Relaxed structures from a DFT study of C on B's site beside P on N's site in free-standing monolayer h-BN

They can include metastable forms and reference structures, such as a clean host or a free molecule. Learned potentials proposed many of the starting structures, and made any amorphous part.

A slab (B80CN80P, charge -1, net moment 2 μB), relaxed in r2SCAN+rVV10:
162
Lattice="22.4948 0 0 -11.2474 19.4811 0 0 0 16" pbc="T T F"
B 7.49 -0.002 7.14
B 9.995 -0.002 7.091
B 12.5 -0.002 7.091
B 15.006 -0.002 7.14
N 7.494 1.441 7.13
N 9.996 1.441 7.08
N 12.5 1.441 7.08
N 15.002 1.441 7.13
B 8.745 2.162 7.097
B 11.248 2.162 7.073
B 13.75 2.162 7.097
N 8.746 3.605 7.089
N 11.248 3.605 7.065
N 13.75 3.605 7.089
B 7.496 4.327 7.121
B 9.997 4.327 7.072
B 12.499 4.327 7.072
B 15 4.327 7.121
N 7.497 5.77 7.114
N 9.997 5.769 7.07
N 12.499 5.769 7.07
N 14.999 5.77 7.114
B 6.248 6.493 7.15
B 8.747 6.491 7.088
B 11.248 6.491 7.069
B 13.749 6.491 7.088
B 16.248 6.493 7.15
N 6.248 7.935 7.134
N 8.748 7.934 7.09
N 11.248 7.933 7.076
N 13.748 7.934 7.09
N 16.248 7.935 7.134
B 7.498 8.656 7.109
B 9.998 8.655 7.087
B 12.498 8.655 7.087
B 14.998 8.656 7.109
N -4.998 10.101 7.142
N 4.999 10.101 7.142
N 7.498 10.099 7.113
N 9.998 10.097 7.103
N 12.498 10.097 7.103
N 14.998 10.099 7.114
B -6.248 10.821 7.128
B 6.249 10.821 7.128
B 8.748 10.819 7.117
B 11.248 10.818 7.117
B 13.748 10.819 7.117
N -6.249 12.265 7.135
N -3.749 12.266 7.138
N -1.249 12.266 7.147
N 1.25 12.266 7.147
N 3.75 12.266 7.138
N 6.25 12.265 7.135
N 8.748 12.262 7.144
N 13.748 12.262 7.144
B -5 12.987 7.138
B -2.5 12.987 7.136
B 0.001 12.988 7.138
B 2.501 12.987 7.136
B 5.001 12.987 7.138
N -5.001 14.431 7.146
N -2.501 14.431 7.125
N 0.001 14.431 7.119
N 2.502 14.431 7.125
N 5.002 14.431 7.145
B -3.751 15.152 7.136
B -1.25 15.152 7.116
B 1.251 15.152 7.116
B 3.752 15.152 7.136
N -3.754 16.596 7.139
N -1.251 16.596 7.106
N 1.252 16.596 7.106
N 3.755 16.596 7.139
B -2.503 17.316 7.117
B 0.001 17.316 7.099
B 2.504 17.316 7.117
N -2.505 18.759 7.11
N 0.001 18.759 7.088
N 2.506 18.759 7.11
B 6.245 2.163 7.181
B 16.251 2.163 7.181
N 6.245 3.606 7.173
N 16.25 3.606 7.173
B 4.999 4.331 7.247
B 17.497 4.331 7.247
N 4.998 5.773 7.214
N 17.497 5.773 7.214
N -3.749 7.938 7.209
N 3.75 7.938 7.209
B -4.998 8.659 7.159
B -2.498 8.659 7.226
B 2.499 8.659 7.226
B 4.999 8.659 7.159
N -2.498 10.101 7.182
N 0.001 10.101 7.205
N 2.499 10.101 7.182
B -3.748 10.822 7.152
B -1.249 10.823 7.178
B 1.25 10.823 7.178
B 3.75 10.822 7.152
N 11.248 12.26 7.154
B -7.499 12.985 7.153
B 7.5 12.985 7.152
B 9.998 12.98 7.175
B 12.498 12.98 7.175
N -7.5 14.429 7.185
N 7.501 14.429 7.185
N 9.998 14.422 7.235
N 12.498 14.422 7.235
B 8.751 15.146 7.24
B 13.745 15.146 7.24
B -6.252 15.152 7.178
B 6.253 15.152 7.178
N -6.255 16.596 7.209
N 6.256 16.596 7.209
B -5.005 17.316 7.179
B 5.006 17.316 7.179
N -5.011 18.76 7.187
N 5.012 18.76 7.187
N 4.995 1.442 7.255
N 17.501 1.442 7.255
B -3.75 6.498 7.257
B 3.751 6.498 7.257
N -1.248 7.937 7.29
N 1.249 7.937 7.29
B 0.001 8.66 7.265
B 11.248 15.137 7.292
N -8.751 16.591 7.309
N 8.752 16.591 7.309
B -7.505 17.315 7.291
B 7.506 17.315 7.291
B -6.264 19.479 7.266
B 6.265 19.479 7.266
B 3.757 2.167 7.388
B 18.738 2.167 7.388
N 3.752 3.612 7.372
N 18.744 3.612 7.372
N -2.502 5.78 7.363
N 2.503 5.78 7.363
B -1.249 6.497 7.385
B 1.25 6.497 7.385
N 11.248 16.572 7.411
B 10.002 17.294 7.436
B 12.494 17.294 7.436
N -7.519 18.759 7.356
N 7.52 18.759 7.356
B -2.51 4.346 7.475
B 2.511 4.346 7.474
N 0.001 5.772 7.489
B -8.767 19.477 7.532
B 8.768 19.477 7.532
N 2.518 1.449 7.594
N 19.978 1.449 7.594
N -10.018 18.73 7.6
N 10.019 18.73 7.6
N -1.274 3.636 7.729
N 1.275 3.636 7.729
B 0.001 4.341 7.684
C 11.248 19.378 7.858
B 1.371 2.223 7.977
B 21.125 2.223 7.977
P 0.001 1.334 8.935

A slab (B80CN80P, charge -1), relaxed in HSE06:
162
Lattice="22.4557 0 0 -11.2278 19.4472 0 0 0 16" pbc="T T F"
B 9.978 -0.002 7.069
B 12.478 -0.002 7.075
N 7.483 1.439 7.115
N 9.979 1.44 7.069
N 12.477 1.44 7.072
N 14.973 1.439 7.121
B 8.728 2.158 7.092
B 11.228 2.159 7.07
B 13.728 2.158 7.094
N 8.731 3.601 7.099
N 11.228 3.601 7.074
N 13.725 3.6 7.095
B 7.479 4.319 7.138
B 9.978 4.32 7.088
B 12.478 4.32 7.084
B 14.977 4.318 7.13
N 7.484 5.762 7.142
N 9.98 5.762 7.096
N 12.476 5.762 7.09
N 14.973 5.762 7.127
B 8.73 6.482 7.119
B 11.228 6.483 7.095
B 13.726 6.482 7.106
N 8.732 7.924 7.125
N 11.228 7.924 7.103
N 13.724 7.924 7.107
N 16.22 7.923 7.143
B 7.483 8.645 7.143
B 9.98 8.646 7.118
B 12.476 8.646 7.107
B 14.973 8.644 7.121
N -4.989 10.084 7.138
N 7.485 10.086 7.144
N 9.98 10.087 7.128
N 12.476 10.087 7.116
N 14.971 10.086 7.117
B -6.237 10.807 7.124
B -3.741 10.803 7.143
B 8.733 10.81 7.142
B 11.228 10.812 7.13
B 13.723 10.81 7.121
N -6.238 12.247 7.12
N -3.742 12.244 7.12
N -1.247 12.243 7.133
N 1.247 12.243 7.142
N 3.742 12.244 7.144
N 13.723 12.249 7.133
B -7.487 12.974 7.133
B -4.991 12.967 7.116
B -2.495 12.964 7.116
B 0 12.963 7.126
B 2.495 12.964 7.135
B 4.991 12.967 7.146
N -4.99 14.406 7.113
N -2.495 14.404 7.097
N 0 14.404 7.101
N 2.494 14.404 7.118
N 4.99 14.406 7.145
B -6.24 15.132 7.14
B -3.744 15.126 7.102
B -1.248 15.125 7.09
B 1.248 15.125 7.102
B 3.744 15.126 7.129
N -3.742 16.565 7.099
N -1.247 16.565 7.076
N 1.247 16.565 7.086
N 3.742 16.565 7.124
B -4.995 17.287 7.135
B -2.497 17.286 7.083
B 0 17.285 7.074
B 2.497 17.286 7.1
N -4.994 18.726 7.147
N -2.497 18.726 7.079
N 0 18.726 7.065
N 2.497 18.726 7.092
B -3.75 19.445 7.111
B 3.75 19.445 7.124
N 4.988 1.438 7.225
N 17.467 1.438 7.232
B 6.229 2.156 7.169
B 16.227 2.156 7.172
N 6.235 3.6 7.178
N 16.221 3.6 7.174
B 4.982 4.316 7.248
B 17.474 4.316 7.242
N 4.988 5.761 7.225
N 17.468 5.761 7.214
B -3.737 6.477 7.249
B 6.233 6.48 7.175
B 16.223 6.48 7.159
N -3.741 7.921 7.205
N 3.741 7.921 7.214
N 6.236 7.923 7.163
B -4.987 8.642 7.161
B -2.492 8.639 7.216
B 0 8.638 7.249
B 2.492 8.638 7.222
B 4.987 8.642 7.177
N -2.494 10.082 7.172
N 0 10.082 7.195
N 2.494 10.082 7.181
N 4.989 10.084 7.159
B -1.247 10.801 7.168
B 1.247 10.801 7.174
B 3.741 10.803 7.16
B 6.237 10.807 7.15
N 6.238 12.247 7.151
N 8.733 12.249 7.156
N 11.228 12.25 7.15
B 7.487 12.974 7.162
B 9.981 12.977 7.169
B 12.475 12.977 7.157
N -7.487 14.412 7.151
N 7.487 14.412 7.179
N 9.98 14.412 7.202
N 12.476 14.412 7.191
B -8.738 15.145 7.194
B 6.24 15.131 7.169
B 8.738 15.144 7.213
B 11.228 15.145 7.227
N -8.736 16.58 7.244
N -6.237 16.567 7.16
N 6.237 16.567 7.186
B -7.491 17.294 7.229
B 4.995 17.287 7.159
B 7.491 17.293 7.249
N 4.994 18.725 7.166
B -6.253 19.443 7.222
B 6.253 19.442 7.236
N 3.744 3.601 7.348
N 18.713 3.601 7.346
N -2.494 5.76 7.334
N 2.494 5.761 7.338
B 3.737 6.477 7.257
N -1.246 7.92 7.271
N 1.246 7.919 7.272
N 8.736 16.579 7.26
N 11.228 16.569 7.295
B -9.99 17.317 7.331
B 9.991 17.317 7.339
N -7.492 18.725 7.291
N 7.492 18.725 7.306
B 3.736 2.153 7.352
B 18.72 2.153 7.355
B -2.489 4.314 7.427
B 2.489 4.314 7.43
N 0 5.756 7.438
B -1.244 6.474 7.352
B 1.244 6.474 7.353
N -10.006 18.741 7.432
N 10.006 18.741 7.437
B -8.755 19.443 7.436
B 8.755 19.443 7.445
C 0 0.068 7.516
N 2.51 1.44 7.522
N 19.946 1.44 7.527
N -1.259 3.604 7.634
N 1.259 3.604 7.634
B 0 4.309 7.602
B 1.316 2.168 7.891
B 21.141 2.169 7.893
P 0.002 1.249 8.935

A slab (B80CN80P, charge -2, net moment 1 μB), relaxed in r2SCAN+rVV10:
162
Lattice="22.4948 0 0 -11.2474 19.4811 0 0 0 16" pbc="T T F"
B 9.996 -0.002 7.08
B 12.5 -0.002 7.08
N 7.496 1.441 7.123
N 9.997 1.442 7.079
N 12.498 1.442 7.078
N 14.999 1.441 7.121
B 8.744 2.162 7.098
B 11.248 2.162 7.077
B 13.751 2.162 7.097
N 8.746 3.606 7.1
N 11.248 3.607 7.078
N 13.749 3.606 7.099
B 7.493 4.326 7.132
B 9.996 4.327 7.088
B 12.499 4.327 7.088
B 15.002 4.326 7.131
N 7.497 5.771 7.13
N 9.997 5.772 7.093
N 12.498 5.772 7.092
N 14.999 5.771 7.129
B 8.746 6.493 7.11
B 11.248 6.494 7.093
B 13.75 6.493 7.109
N 6.248 7.936 7.146
N 8.747 7.937 7.112
N 11.248 7.938 7.1
N 13.748 7.937 7.111
N 16.248 7.936 7.144
B 7.497 8.659 7.126
B 9.997 8.661 7.109
B 12.498 8.661 7.108
B 14.999 8.659 7.125
N -4.998 10.101 7.142
N 4.999 10.101 7.143
N 7.498 10.103 7.126
N 9.998 10.104 7.119
N 12.498 10.104 7.119
N 14.997 10.103 7.125
B -6.248 10.825 7.132
B -3.748 10.822 7.144
B 3.748 10.822 7.145
B 6.248 10.825 7.133
B 8.748 10.828 7.128
B 11.248 10.829 7.128
B 13.747 10.828 7.128
N -6.249 12.268 7.131
N -3.748 12.265 7.126
N -1.249 12.264 7.128
N 1.25 12.264 7.128
N 3.749 12.265 7.127
N 6.249 12.268 7.132
N 8.748 12.269 7.143
N 11.248 12.27 7.149
N 13.747 12.269 7.143
B -7.5 12.995 7.145
B -4.999 12.989 7.128
B -2.499 12.986 7.119
B 0 12.986 7.118
B 2.5 12.986 7.12
B 5 12.989 7.128
B 7.5 12.995 7.146
N -4.998 14.431 7.128
N -2.499 14.429 7.106
N 0 14.429 7.099
N 2.499 14.429 7.106
N 4.999 14.431 7.128
B -3.75 15.152 7.116
B -1.25 15.151 7.096
B 1.25 15.151 7.096
B 3.75 15.152 7.116
N -3.749 16.594 7.116
N -1.249 16.594 7.086
N 1.25 16.594 7.086
N 3.749 16.594 7.115
B -2.501 17.315 7.097
B 0 17.315 7.081
B 2.502 17.315 7.097
N -2.501 18.758 7.094
N 0 18.758 7.074
N 2.502 18.758 7.093
B -3.756 19.478 7.124
B 3.757 19.478 7.123
N 4.997 1.44 7.229
N 17.498 1.44 7.227
B 6.241 2.16 7.172
B 16.255 2.16 7.17
N 6.246 3.606 7.173
N 16.249 3.606 7.171
B 4.992 4.324 7.238
B 17.504 4.324 7.237
N 4.997 5.771 7.21
N 17.498 5.771 7.209
B -3.744 6.489 7.241
B 3.745 6.489 7.242
B 6.244 6.491 7.16
B 16.251 6.491 7.159
N -3.747 7.935 7.199
N 3.748 7.935 7.2
B -4.996 8.657 7.16
B -2.496 8.654 7.207
B 0 8.654 7.234
B 2.497 8.654 7.207
B 4.997 8.657 7.162
N -2.498 10.099 7.166
N 0 10.099 7.181
N 2.499 10.099 7.167
B -1.249 10.82 7.159
B 1.249 10.82 7.159
B 9.998 12.998 7.163
B 12.497 12.998 7.163
N -7.5 14.436 7.165
N 7.5 14.436 7.165
N 9.997 14.435 7.198
N 12.498 14.435 7.199
B -8.752 15.169 7.205
B -6.25 15.157 7.155
B 6.251 15.157 7.155
B 8.753 15.169 7.205
B 11.248 15.169 7.229
N -6.248 16.595 7.175
N 6.248 16.595 7.175
B -7.503 17.322 7.242
B -5.003 17.316 7.151
B 5.003 17.316 7.151
B 7.504 17.322 7.241
N -5.003 18.758 7.161
N 5.003 18.758 7.16
B -6.262 19.476 7.232
B 6.263 19.476 7.231
B 18.752 2.157 7.348
N 3.75 3.608 7.341
N 18.745 3.607 7.339
N -2.498 5.771 7.322
N 2.499 5.771 7.324
B -1.246 6.486 7.338
B 1.247 6.486 7.339
N -1.248 7.934 7.256
N 1.249 7.934 7.257
N -8.751 16.607 7.256
N 8.751 16.607 7.255
N 11.248 16.596 7.298
B -10.007 17.343 7.34
B 10.008 17.343 7.339
N -7.505 18.757 7.302
N 7.505 18.757 7.301
B 3.744 2.157 7.35
B -2.494 4.324 7.419
B 2.495 4.324 7.42
N 0 5.767 7.425
N -10.021 18.77 7.438
N 10.021 18.771 7.438
B -8.768 19.477 7.445
B 8.768 19.477 7.443
C 0 0.066 7.507
N 2.514 1.443 7.522
N 19.981 1.443 7.52
N -1.261 3.613 7.627
N 1.262 3.613 7.628
B 0 4.32 7.595
B 1.321 2.177 7.888
B 21.175 2.177 7.886
P 0 1.259 8.926

A slab (B80CN80P, net moment 1 μB), relaxed in HSE06:
162
Lattice="22.4557 0 0 -11.2278 19.4472 0 0 0 16" pbc="T T F"
B 9.978 0 7.114
B 12.478 0 7.112
N 7.481 1.44 7.149
N 9.979 1.44 7.097
N 12.477 1.44 7.097
N 14.975 1.441 7.147
B 8.73 2.16 7.111
B 11.228 2.16 7.086
B 13.726 2.16 7.111
N 8.73 3.6 7.094
N 11.228 3.6 7.069
N 13.726 3.6 7.097
B 7.482 4.321 7.125
B 9.979 4.32 7.071
B 12.477 4.32 7.074
B 14.973 4.321 7.131
N 7.483 5.761 7.109
N 9.979 5.76 7.06
N 12.476 5.761 7.064
N 14.973 5.761 7.119
B 6.236 6.483 7.148
B 8.731 6.481 7.076
B 11.228 6.48 7.057
B 13.724 6.481 7.085
N 6.236 7.923 7.126
N 8.732 7.921 7.07
N 11.228 7.921 7.056
N 13.724 7.922 7.081
N 16.219 7.923 7.142
B 7.484 8.642 7.093
B 9.98 8.641 7.064
B 12.476 8.641 7.07
B 14.971 8.643 7.108
N 4.99 10.085 7.138
N 7.484 10.083 7.093
N 9.98 10.082 7.076
N 12.476 10.082 7.083
N 14.971 10.083 7.11
B -6.238 10.805 7.135
B 6.238 10.805 7.116
B 8.732 10.802 7.093
B 11.228 10.802 7.093
B 13.723 10.802 7.106
N -6.238 12.245 7.144
N 3.743 12.246 7.146
N 6.238 12.246 7.124
N 8.733 12.243 7.12
N 11.228 12.241 7.13
N 13.724 12.242 7.134
B 4.991 12.967 7.138
B 7.486 12.965 7.137
N 2.497 14.408 7.145
N 4.993 14.408 7.15
B -1.248 15.128 7.149
B 1.249 15.128 7.143
B 3.745 15.128 7.15
N -1.249 16.569 7.138
N 1.249 16.569 7.133
B -2.498 17.288 7.148
B 0 17.288 7.128
B 2.499 17.288 7.14
N -2.501 18.728 7.137
N 0 18.728 7.114
N 2.501 18.728 7.132
B 7.477 0 7.164
B 14.979 0 7.159
B 6.234 2.16 7.197
B 16.222 2.16 7.198
N 6.234 3.601 7.184
N 16.221 3.602 7.189
N 4.989 5.764 7.22
N 17.466 5.764 7.231
B 16.219 6.483 7.16
N -3.743 7.926 7.231
N 3.743 7.926 7.217
B -4.99 8.645 7.175
B 2.494 8.645 7.241
B 4.99 8.645 7.157
N -4.99 10.085 7.158
N -2.494 10.085 7.21
N 0 10.086 7.232
N 2.495 10.085 7.197
B -3.742 10.806 7.176
B -1.247 10.806 7.208
B 1.248 10.806 7.201
B 3.742 10.806 7.159
N -3.743 12.246 7.164
N -1.248 12.247 7.179
N 1.248 12.247 7.171
B -7.486 12.965 7.154
B -4.991 12.967 7.158
B -2.496 12.967 7.167
B 0 12.967 7.167
B 2.496 12.967 7.154
B 9.98 12.961 7.153
B 12.476 12.961 7.16
N -7.487 14.405 7.191
N -4.993 14.408 7.168
N -2.496 14.408 7.157
N 0 14.408 7.151
N 7.488 14.406 7.175
N 9.98 14.399 7.219
N 12.476 14.399 7.225
B -6.241 15.128 7.195
B -3.745 15.128 7.165
B 6.241 15.128 7.178
B 8.735 15.123 7.231
B 13.721 15.123 7.241
N -6.244 16.569 7.229
N -3.747 16.569 7.168
N 3.748 16.569 7.156
N 6.245 16.569 7.215
B -4.996 17.288 7.204
B 4.997 17.288 7.192
N -5.002 18.729 7.212
N 5.003 18.729 7.204
B 4.975 -0.001 7.287
B 17.481 -0.001 7.282
N 4.987 1.441 7.274
N 17.469 1.441 7.273
B 4.99 4.324 7.258
B 17.466 4.324 7.265
B -3.744 6.488 7.279
B 3.744 6.488 7.268
N -1.247 7.924 7.318
N 1.247 7.924 7.312
B -2.494 8.645 7.252
B 0 8.646 7.291
B 11.228 15.114 7.281
N -8.736 16.563 7.316
N 8.737 16.564 7.308
B -7.492 17.287 7.306
B 7.493 17.287 7.296
B 3.751 2.164 7.406
B 18.704 2.164 7.407
N 3.745 3.607 7.388
N 18.71 3.607 7.393
N -2.498 5.772 7.387
N 2.499 5.772 7.381
B -1.247 6.487 7.411
B 1.248 6.486 7.407
N 11.228 16.545 7.406
B 9.984 17.267 7.436
B 12.471 17.267 7.44
N -7.506 18.728 7.373
N 7.507 18.728 7.367
B -2.506 4.339 7.497
B 2.506 4.339 7.493
N 0 5.764 7.513
B -8.753 19.444 7.547
B 8.753 19.444 7.544
N 2.515 1.447 7.612
N 19.941 1.447 7.611
N -10.003 18.698 7.611
N 10.003 18.698 7.608
N 1.273 3.631 7.749
B 0 4.333 7.705
N -1.273 3.631 7.75
C 11.228 19.344 7.862
B 1.369 2.219 7.993
B 21.087 2.219 7.993
P 0 1.326 8.944

A slab (B80CN80P, charge -1), relaxed in HSE06:
162
Lattice="22.4557 0 0 -11.2278 19.4472 0 0 0 16" pbc="T T F"
N 7.483 1.439 7.128
N 9.98 1.439 7.099
N 12.476 1.439 7.111
B 8.728 2.158 7.121
B 11.228 2.158 7.114
B 13.727 2.158 7.145
N 8.731 3.6 7.141
N 11.228 3.6 7.136
B 9.978 4.319 7.145
B 6.237 10.806 7.148
B 8.732 10.809 7.146
N -6.238 12.246 7.14
N -3.742 12.243 7.137
N -1.247 12.242 7.138
N 1.247 12.242 7.135
N 3.742 12.243 7.128
N 6.238 12.247 7.129
N 8.733 12.248 7.14
N 11.228 12.249 7.15
N 13.723 12.248 7.147
B -7.487 12.973 7.14
B -4.99 12.966 7.125
B -2.495 12.963 7.119
B 0 12.962 7.118
B 2.495 12.963 7.116
B 4.991 12.966 7.12
B 7.487 12.973 7.135
N -7.487 14.411 7.139
N -4.99 14.405 7.105
N -2.494 14.403 7.087
N 0 14.403 7.083
N 2.495 14.403 7.089
N 4.99 14.405 7.108
N 7.487 14.412 7.141
B -6.24 15.131 7.125
B -3.744 15.125 7.089
B -1.248 15.124 7.075
B 1.248 15.124 7.078
B 3.744 15.126 7.096
B 6.24 15.131 7.132
N -6.237 16.566 7.137
N -3.742 16.564 7.082
N -1.247 16.564 7.061
N 1.248 16.564 7.067
N 3.742 16.565 7.097
B -4.995 17.286 7.117
B -2.497 17.285 7.071
B 0 17.285 7.064
B 2.498 17.285 7.085
B 4.995 17.286 7.137
N -4.994 18.725 7.135
N -2.497 18.725 7.077
N 0 18.725 7.07
N 2.497 18.725 7.096
B -3.75 19.444 7.111
B -1.25 19.445 7.08
B 1.25 19.445 7.091
B 3.75 19.444 7.138
N 4.989 1.437 7.226
N 14.973 1.439 7.16
B 6.229 2.155 7.182
B 16.226 2.155 7.218
N 6.235 3.599 7.201
N 13.724 3.6 7.167
N 16.22 3.599 7.24
B 7.48 4.318 7.173
B 12.477 4.319 7.158
B 14.976 4.318 7.207
N 7.484 5.761 7.181
N 9.98 5.762 7.158
N 12.476 5.762 7.171
N 14.972 5.761 7.214
B 6.233 6.479 7.206
B 8.73 6.481 7.167
B 11.228 6.482 7.164
B 13.725 6.481 7.19
B 16.222 6.479 7.241
N 3.741 7.921 7.242
N 6.236 7.922 7.189
N 8.732 7.923 7.164
N 11.228 7.924 7.164
N 13.724 7.923 7.185
N 16.219 7.923 7.221
B -4.987 8.641 7.227
B 2.492 8.638 7.247
B 4.987 8.641 7.199
B 7.483 8.644 7.167
B 9.98 8.646 7.158
B 12.476 8.646 7.168
B 14.972 8.644 7.192
N -4.989 10.083 7.189
N -2.494 10.081 7.21
N 0 10.081 7.217
N 2.494 10.081 7.195
N 4.989 10.083 7.167
N 7.485 10.085 7.151
N 9.98 10.086 7.15
N 12.476 10.086 7.158
N 14.971 10.085 7.171
B -6.237 10.806 7.166
B -3.741 10.802 7.178
B -1.247 10.801 7.189
B 1.247 10.801 7.183
B 3.741 10.802 7.163
B 11.228 10.811 7.151
B 13.723 10.809 7.158
B 9.981 12.977 7.153
B 12.475 12.977 7.155
N 9.98 14.411 7.174
N 12.476 14.411 7.173
B -8.738 15.144 7.175
B 8.738 15.144 7.179
B 11.228 15.145 7.202
N -8.736 16.579 7.22
N 6.238 16.567 7.153
N 8.737 16.579 7.229
B -7.491 17.293 7.207
B 7.491 17.293 7.223
N 4.994 18.725 7.163
B -6.253 19.442 7.212
B 6.253 19.442 7.241
N 17.467 1.437 7.26
B 4.982 4.315 7.269
B 17.473 4.315 7.306
N 4.988 5.761 7.252
N 17.467 5.761 7.289
B -3.737 6.477 7.314
B 3.737 6.476 7.284
N -3.741 7.921 7.269
N -1.246 7.919 7.315
N 1.246 7.919 7.304
B -2.492 8.638 7.265
B 0 8.638 7.282
N 11.228 16.568 7.27
B -9.99 17.316 7.31
B 9.991 17.317 7.315
N -7.492 18.724 7.274
N 7.493 18.724 7.297
B 3.737 2.151 7.355
B 18.719 2.151 7.386
N 3.744 3.599 7.362
N 18.712 3.6 7.395
B 2.489 4.313 7.448
N -2.494 5.76 7.387
N 2.494 5.759 7.364
B -1.244 6.473 7.396
B 1.244 6.473 7.385
N -10.005 18.74 7.417
N 10.007 18.74 7.425
B -8.754 19.441 7.425
B 8.755 19.441 7.442
C 0.001 0.066 7.51
N 2.51 1.437 7.52
N 19.947 1.437 7.541
B -2.489 4.313 7.472
N 0.001 5.755 7.473
B 0.001 4.307 7.628
N -1.258 3.601 7.662
N 1.26 3.601 7.65
B 1.317 2.163 7.897
B 21.143 2.163 7.909
P 0.007 1.235 8.939

A slab (B80CN80P, charge +1), relaxed in rev-vdW-DF2:
162
Lattice="22.5838 0 0 -11.2919 19.5581 0 0 0 16" pbc="T T F"
N 12.547 1.449 7.144
B 11.292 2.173 7.137
N 8.782 3.621 7.147
N 11.292 3.621 7.125
N 13.802 3.621 7.144
B 10.038 4.346 7.127
B 12.546 4.346 7.128
N 10.037 5.793 7.118
N 12.547 5.793 7.123
B 8.784 6.518 7.129
B 11.292 6.517 7.116
B 13.8 6.518 7.141
N 8.782 7.966 7.121
N 11.292 7.965 7.113
N 13.801 7.966 7.14
B 7.529 8.69 7.137
B 10.037 8.688 7.112
B 12.546 8.688 7.124
N 7.528 10.139 7.13
N 10.037 10.137 7.113
N 12.547 10.137 7.129
B 8.782 10.858 7.121
B 11.292 10.856 7.124
N 8.782 12.31 7.133
N 11.292 12.308 7.141
B 7.524 0.002 7.225
B 10.036 0.001 7.17
B 12.548 0.001 7.159
B 15.06 0.002 7.199
N 7.526 1.449 7.203
N 10.036 1.448 7.151
N 15.057 1.449 7.185
B 6.282 2.177 7.244
B 8.785 2.174 7.164
B 13.799 2.174 7.154
B 16.302 2.177 7.229
N 6.273 3.622 7.225
N 16.31 3.623 7.221
B 7.531 4.348 7.172
B 15.053 4.348 7.173
N 7.527 5.794 7.157
N 15.056 5.795 7.169
B 6.276 6.522 7.19
B 16.307 6.522 7.208
N 6.273 7.968 7.17
N 16.31 7.969 7.199
B -5.021 8.696 7.234
B 5.021 8.695 7.2
B 15.055 8.691 7.167
N -5.02 10.143 7.226
N 2.51 10.143 7.25
N 5.019 10.143 7.181
N 15.056 10.139 7.17
B -6.274 10.864 7.2
B -3.765 10.868 7.249
B 3.765 10.868 7.206
B 6.274 10.864 7.151
B 13.801 10.858 7.153
N -6.275 12.315 7.209
N -3.766 12.317 7.242
N 1.256 12.317 7.233
N 3.766 12.317 7.191
N 6.275 12.315 7.153
N 13.802 12.309 7.17
B -5.02 13.039 7.231
B -2.51 13.042 7.244
B 0 13.042 7.235
B 2.511 13.042 7.206
B 5.02 13.04 7.174
B 7.529 13.033 7.153
B 10.036 13.023 7.151
B 12.548 13.023 7.171
B 15.055 13.033 7.202
N -7.533 14.487 7.236
N -5.024 14.491 7.243
N -2.513 14.492 7.235
N 0 14.491 7.216
N 2.513 14.492 7.196
N 5.025 14.492 7.185
N 7.533 14.488 7.186
N 10.037 14.478 7.199
N 12.547 14.477 7.219
B -3.767 15.214 7.241
B -1.256 15.215 7.219
B 1.256 15.215 7.2
B 3.767 15.214 7.194
B 6.277 15.211 7.205
B 8.785 15.199 7.224
N -3.772 16.665 7.244
N -1.257 16.664 7.204
N 1.257 16.664 7.186
N 3.772 16.665 7.201
B -2.512 17.387 7.216
B 0 17.387 7.184
B 2.512 17.387 7.187
B 5.024 17.387 7.235
N -2.516 18.836 7.199
N 0 18.835 7.166
N 2.516 18.836 7.176
N 5.034 18.837 7.247
B 17.572 0.003 7.323
N 5.022 1.449 7.325
N 17.562 1.449 7.305
B 5.027 4.354 7.291
B 17.556 4.354 7.291
N 5.02 5.798 7.255
N 17.563 5.798 7.268
B -3.771 6.529 7.318
B 3.77 6.528 7.303
N -3.766 7.972 7.286
N 3.765 7.972 7.259
B -2.511 8.697 7.312
B 0 8.697 7.346
B 2.51 8.696 7.289
N -2.51 10.143 7.28
N 0 10.143 7.296
B -1.255 10.869 7.278
B 1.255 10.869 7.261
N -1.255 12.318 7.253
B -6.277 15.211 7.258
B 11.292 15.178 7.252
B 13.8 15.198 7.258
N -8.793 16.658 7.338
N -6.286 16.666 7.299
N 6.287 16.666 7.253
N 8.793 16.659 7.31
B -5.023 17.387 7.277
B 7.534 17.382 7.33
N -5.033 18.837 7.281
B 5.012 0.003 7.351
B 3.794 2.185 7.441
B 18.789 2.185 7.428
N 3.771 3.628 7.415
N 18.813 3.628 7.41
N -2.515 5.805 7.419
N 2.515 5.804 7.412
B -1.257 6.527 7.45
B 1.257 6.527 7.444
N -1.255 7.969 7.37
N 1.255 7.969 7.36
N 11.292 16.634 7.366
B 10.046 17.338 7.418
B 12.537 17.337 7.43
B -7.534 17.381 7.364
N -7.558 18.837 7.448
N 7.558 18.837 7.421
B 2.53 4.371 7.516
B 20.053 4.371 7.515
N 0 5.794 7.546
B 2.51 0.01 7.625
B 20.072 0.01 7.608
N 20.039 1.454 7.644
N 2.544 1.454 7.656
B 0 4.365 7.726
N -10.09 18.8 7.674
N 10.089 18.8 7.666
N -1.283 3.651 7.766
N 1.283 3.651 7.769
C 11.29 19.392 7.945
B 1.401 2.245 7.994
B 21.181 2.244 7.988
P -0.003 1.358 8.888
